Relaxed structures: F-43m InAs(110) on Fm-3m RbH(110)

1 cell of InAs(110) on 1 of RbH(110), with [1-10] along [1-10]; the film is strained by −2.1% and −2.1% in the plane and +1.8% along its normal. The learned potential PET-MAD placed the film on the substrate, for up to three pairs of terminations. DFT then relaxed up to 6 Å on each side of the interface, with the rest of the substrate held and the rest of the film rigid, and the same atoms of each slab alone.

The interface (11 As, 9 H, 11 In and 9 Rb atoms), relaxed in r2SCAN+rVV10:
40
Lattice="4.2148 0 0 0 5.9607 0 0 0 53.76" pbc="T T F"
Rb 4.213 5.96 6.577
H 0.003 2.979 6.75
H 2.1 5.958 8.555
Rb 2.116 2.987 8.671
H 4.214 2.976 10.825
Rb 4.199 5.96 10.751
H 2.107 0 12.866
Rb 2.107 2.98 12.866
Rb 0 0 14.974
H 0 2.98 14.974
H 2.107 0 17.081
Rb 2.107 2.98 17.081
Rb 0.004 0.005 19.064
H 0.004 2.985 19.297
H 2.112 0.036 20.974
Rb 2.113 3.03 21.461
Rb 0.005 0.15 22.865
H 0.007 3.611 23.422
As 2.114 1.486 24.976
In 0.006 2.995 25.201
In 2.115 0.211 27.23
As 0.008 4.633 27.227
As 2.115 1.637 29.426
In 0.008 3.166 29.41
In 2.116 0.181 31.602
As 0.008 4.611 31.602
As 2.115 1.63 33.793
In 0.008 3.162 33.793
In 2.116 0.181 35.984
As 0.008 4.611 35.983
As 2.115 1.63 38.174
In 0.008 3.162 38.174
In 2.116 0.181 40.365
As 0.008 4.611 40.365
In 0.01 3.137 42.517
As 2.117 1.597 42.579
As 0.009 4.615 44.702
In 2.117 0.192 44.831
In 0.007 2.712 46.456
As 2.115 1.401 47.201

The strained slab of F-43m InAs(110) alone (11 As and 11 In atoms), relaxed in r2SCAN+rVV10:
22
Lattice="4.2148 0 0 0 5.9607 0 0 0 35.84" pbc="T T F"
As 2.114 1.413 6.704
In 0.006 2.724 7.445
In 2.118 0.203 9.069
As 0.01 4.628 9.2
As 2.118 1.606 11.324
In 0.01 3.148 11.383
In 2.116 0.19 13.537
As 0.008 4.619 13.537
As 2.116 1.638 15.728
In 0.009 3.17 15.728
In 2.116 0.19 17.919
As 0.008 4.619 17.919
As 2.116 1.638 20.109
In 0.009 3.17 20.109
In 2.116 0.19 22.3
As 0.008 4.619 22.3
As 2.118 1.606 24.514
In 0.01 3.145 24.453
As 0.009 4.623 26.637
In 2.118 0.2 26.766
In 0.008 2.72 28.391
As 2.115 1.409 29.136
